Relaxed structures from a DFT study of CH3C(CH)N adsorbed on Cu(111)

They can include metastable forms and reference structures, such as a clean host or a free molecule. Learned potentials proposed many of the starting structures, and made any amorphous part.

A slab (C3Cu64H4N), relaxed in rev-vdW-DF2 with the first 32 atoms held:
72
Lattice="10.2041 0 0 -5.102 8.837 0 0 0 22.5" pbc="T T F"
Cu 1.276 0.736 6
Cu 3.826 0.736 6
Cu 6.378 0.736 6
Cu 8.929 0.736 6
Cu 0 2.946 6
Cu 2.551 2.946 6
Cu 5.102 2.946 6
Cu 7.653 2.946 6
Cu -1.276 5.155 6
Cu 1.275 5.155 6
Cu 3.826 5.155 6
Cu 6.378 5.155 6
Cu -2.551 7.364 6
Cu 0 7.364 6
Cu 2.551 7.364 6
Cu 5.102 7.364 6
Cu 0 0 8.083
Cu 2.551 0 8.083
Cu 5.102 0 8.083
Cu 7.653 0 8.083
Cu -1.276 2.209 8.083
Cu 1.275 2.209 8.083
Cu 3.826 2.209 8.083
Cu 6.378 2.209 8.083
Cu -2.551 4.418 8.083
Cu 0 4.418 8.083
Cu 2.551 4.418 8.083
Cu 5.102 4.418 8.083
Cu -3.827 6.628 8.083
Cu -1.276 6.628 8.083
Cu 1.276 6.628 8.083
Cu 3.826 6.628 8.083
Cu -0.023 1.493 10.135
Cu 2.53 1.505 10.124
Cu 3.79 3.707 10.134
Cu -2.582 5.902 10.146
Cu -0.024 5.9 10.148
Cu 5.068 5.893 10.13
Cu -3.853 8.116 10.139
Cu -1.3 8.12 10.144
Cu 5.088 1.484 10.152
Cu 7.628 1.491 10.172
Cu -1.306 3.69 10.168
Cu 1.226 3.693 10.165
Cu 6.378 3.684 10.179
Cu 2.52 5.941 10.189
Cu 1.257 8.108 10.166
Cu 3.789 8.121 10.169
Cu 1.302 0.748 12.171
Cu 3.777 0.765 12.191
Cu 6.254 0.785 12.219
Cu 9.026 0.751 12.178
Cu 2.505 2.972 12.203
Cu 5.033 2.989 12.199
Cu -1.316 5.204 12.196
Cu 1.229 5.164 12.2
Cu 3.787 5.168 12.212
Cu 6.335 5.183 12.208
Cu 5.11 7.339 12.166
Cu -2.584 7.383 12.218
Cu -0.074 7.358 12.188
Cu -0.044 2.96 12.286
Cu 7.599 3.036 12.339
Cu 2.522 7.325 12.394
N 7.524 0.077 13.47
C 8.649 2.203 13.797
C 8.332 0.872 14.221
H -0.906 2.745 14.504
H 4.383 8.19 15.208
C 8.932 0.269 15.468
H 9.607 0.967 15.978
H 3.023 8.814 16.157

A slab (C3Cu64H4N), relaxed in rev-vdW-DF2 with the first 32 atoms held:
72
Lattice="10.2041 0 0 -5.102 8.837 0 0 0 22.5" pbc="T T F"
Cu 1.276 0.736 6
Cu 3.826 0.736 6
Cu 6.378 0.736 6
Cu 8.929 0.736 6
Cu 0 2.946 6
Cu 2.551 2.946 6
Cu 5.102 2.946 6
Cu 7.653 2.946 6
Cu -1.276 5.155 6
Cu 1.275 5.155 6
Cu 3.826 5.155 6
Cu 6.378 5.155 6
Cu -2.551 7.364 6
Cu 0 7.364 6
Cu 2.551 7.364 6
Cu 5.102 7.364 6
Cu 0 0 8.083
Cu 2.551 0 8.083
Cu 5.102 0 8.083
Cu 7.653 0 8.083
Cu -1.276 2.209 8.083
Cu 1.275 2.209 8.083
Cu 3.826 2.209 8.083
Cu 6.378 2.209 8.083
Cu -2.551 4.418 8.083
Cu 0 4.418 8.083
Cu 2.551 4.418 8.083
Cu 5.102 4.418 8.083
Cu -3.827 6.628 8.083
Cu -1.276 6.628 8.083
Cu 1.276 6.628 8.083
Cu 3.826 6.628 8.083
Cu -0.011 1.477 10.146
Cu 5.083 1.493 10.139
Cu 7.634 1.491 10.126
Cu -1.298 3.702 10.129
Cu 6.357 3.705 10.128
Cu 2.526 5.904 10.149
Cu 5.075 5.9 10.146
Cu -1.308 8.112 10.141
Cu 3.801 8.114 10.147
Cu 2.536 1.484 10.167
Cu 1.272 3.677 10.18
Cu 3.781 3.687 10.182
Cu -2.583 5.921 10.157
Cu -0.031 5.917 10.16
Cu -3.84 8.107 10.18
Cu 1.238 8.107 10.162
Cu 1.16 0.735 12.229
Cu 8.88 0.747 12.191
Cu 3.92 0.772 12.184
Cu 6.402 0.772 12.185
Cu -0.079 2.987 12.182
Cu 5.114 3.009 12.181
Cu 7.617 2.968 12.203
Cu -1.314 5.142 12.186
Cu 1.236 5.189 12.202
Cu 3.784 5.186 12.216
Cu 6.33 5.171 12.197
Cu 2.507 7.379 12.213
Cu 5.043 7.362 12.202
Cu -2.595 7.309 12.327
Cu -0.055 7.402 12.281
Cu 2.539 3.02 12.403
N 2.403 1.448 13.506
C -1.569 8.146 13.789
C 3.222 0.644 14.227
H -0.929 7.6 14.502
H 4.276 2.209 15.261
C 3.836 1.224 15.48
H 4.604 0.567 15.905
H 3.045 1.381 16.23
